Relaxed crystal structures

BaLa2Sc2O7 (P42/mnm), relaxed in HSE06:
{"group": "P4_2/mnm", "cell": {"a": 5.816, "c": 20.598}, "sites": [["Ba", "4f", 0.2414, 0.2414, 0], ["La", "8j", 0.2288, 0.2288, 0.1837], ["Sc", "8j", 0.244, 0.244, 0.4005], ["O", "4e", 0, 0, 0.0939], ["O", "4e", 0, 0, 0.3752], ["O", "4g", 0.2827, 0.7173, 0], ["O", "8h", 0, 0.5, 0.1105], ["O", "8j", 0.3071, 0.3071, 0.2919]]}

RaLa2Sc2O7 (P42/mnm), relaxed in HSE06:
{"group": "P4_2/mnm", "cell": {"a": 5.846, "c": 20.678}, "sites": [["Ra", "4f", 0.2419, 0.2419, 0], ["La", "8j", 0.2284, 0.2284, 0.184], ["Sc", "8j", 0.2446, 0.2446, 0.3993], ["O", "4e", 0, 0, 0.0973], ["O", "4e", 0, 0, 0.376], ["O", "4g", 0.2739, 0.7261, 0], ["O", "8h", 0, 0.5, 0.1119], ["O", "8j", 0.3059, 0.3059, 0.2915]]}

SrLa2Y2O7 (P42/mnm), relaxed in HSE06:
{"group": "P4_2/mnm", "cell": {"a": 6.069, "c": 20.867}, "sites": [["Sr", "4f", 0.2338, 0.2338, 0], ["La", "8j", 0.2231, 0.2231, 0.1876], ["Y", "8j", 0.2379, 0.2379, 0.3987], ["O", "4e", 0, 0, 0.0808], ["O", "4e", 0, 0, 0.3585], ["O", "4g", 0.3234, 0.6766, 0], ["O", "8h", 0, 0.5, 0.1186], ["O", "8j", 0.3282, 0.3282, 0.2883]]}

BaLa2Y2O7 (P42/mnm), relaxed in HSE06:
{"group": "P4_2/mnm", "cell": {"a": 6.122, "c": 20.946}, "sites": [["Ba", "4f", 0.2356, 0.2356, 0], ["La", "8j", 0.2202, 0.2202, 0.1877], ["Y", "8j", 0.2382, 0.2382, 0.3964], ["O", "4e", 0, 0, 0.0882], ["O", "4e", 0, 0, 0.3603], ["O", "4g", 0.3076, 0.6924, 0], ["O", "8h", 0, 0.5, 0.1201], ["O", "8j", 0.3281, 0.3281, 0.2873]]}

SrLa2Sc2O7 (P42/mnm), relaxed in HSE06:
{"group": "P4_2/mnm", "cell": {"a": 5.773, "c": 20.421}, "sites": [["Sr", "4f", 0.2431, 0.2431, 0], ["La", "8j", 0.2297, 0.2297, 0.1832], ["Sc", "8j", 0.2429, 0.2429, 0.4029], ["O", "4e", 0, 0, 0.0866], ["O", "4e", 0, 0, 0.3729], ["O", "4g", 0.3041, 0.6959, 0], ["O", "8h", 0, 0.5, 0.1077], ["O", "8j", 0.3091, 0.3091, 0.2928]]}

SrLa2Sc2O7 (I4/mmm), relaxed in HSE06:
{"group": "I4/mmm", "cell": {"a": 4.049, "c": 20.713}, "sites": [["Sr", "2b", 0, 0, 0.5], ["La", "4e", 0, 0, 0.3173], ["Sc", "4e", 0, 0, 0.098], ["O", "2a", 0, 0, 0], ["O", "8g", 0, 0.5, 0.1078], ["O", "4e", 0, 0, 0.2076]]}

SrLa2Y2O7 (Cmc21), relaxed in HSE06:
{"group": "Cmc2_1", "cell": {"a": 21.064, "b": 5.994, "c": 6.11}, "sites": [["Sr", "4a", 0, 0.2593, 0.045], ["La", "8b", 0.1893, 0.2576, 0.9561], ["Y", "8b", 0.0983, 0.2466, 0.5068], ["O", "4a", 0, 0.143, 0.4521], ["O", "8b", 0.2077, 0.3667, 0.5658], ["O", "8b", 0.0867, 0.567, 0.3271], ["O", "8b", 0.1336, 0.0424, 0.2195]]}

SrLa2Y2O7 (Cmcm), relaxed in HSE06:
{"group": "Cmcm", "cell": {"a": 20.828, "b": 6.083, "c": 6.05}, "sites": [["Sr", "4c", 0, 0.289, 0.75], ["La", "8g", 0.1876, 0.2658, 0.75], ["Y", "8g", 0.0985, 0.2355, 0.25], ["O", "4c", 0, 0.1193, 0.25], ["O", "8g", 0.21, 0.3582, 0.25], ["O", "8e", 0.0852, 0.5, 0], ["O", "8e", 0.1376, 0, 0]]}

BaLa2Y2O7 (Cmc21), relaxed in HSE06:
{"group": "Cmc2_1", "cell": {"a": 21.334, "b": 6.058, "c": 6.12}, "sites": [["Ba", "4a", 0, 0.2652, 0.03], ["La", "8b", 0.1895, 0.2639, 0.9572], ["Y", "8b", 0.1012, 0.2448, 0.5018], ["O", "4a", 0, 0.1698, 0.4777], ["O", "8b", 0.2095, 0.3622, 0.5617], ["O", "8b", 0.0931, 0.5555, 0.3122], ["O", "8b", 0.1337, 0.0393, 0.2168]]}

SrLa2Al2O7 (I4/mmm), relaxed in HSE06:
{"group": "I4/mmm", "cell": {"a": 3.744, "c": 20.514}, "sites": [["Sr", "2b", 0, 0, 0.5], ["La", "4e", 0, 0, 0.3199], ["Al", "4e", 0, 0, 0.0897], ["O", "2a", 0, 0, 0], ["O", "8g", 0, 0.5, 0.0995], ["O", "4e", 0, 0, 0.201]]}

SrLa2Al2O7 (I4/mmm), relaxed in PBEsol:
{"group": "I4/mmm", "cell": {"a": 3.747, "c": 20.348}, "sites": [["Sr", "2b", 0, 0, 0.5], ["La", "4e", 0, 0, 0.3196], ["Al", "4e", 0, 0, 0.0906], ["O", "2a", 0, 0, 0], ["O", "8g", 0, 0.5, 0.0998], ["O", "4e", 0, 0, 0.2007]]}
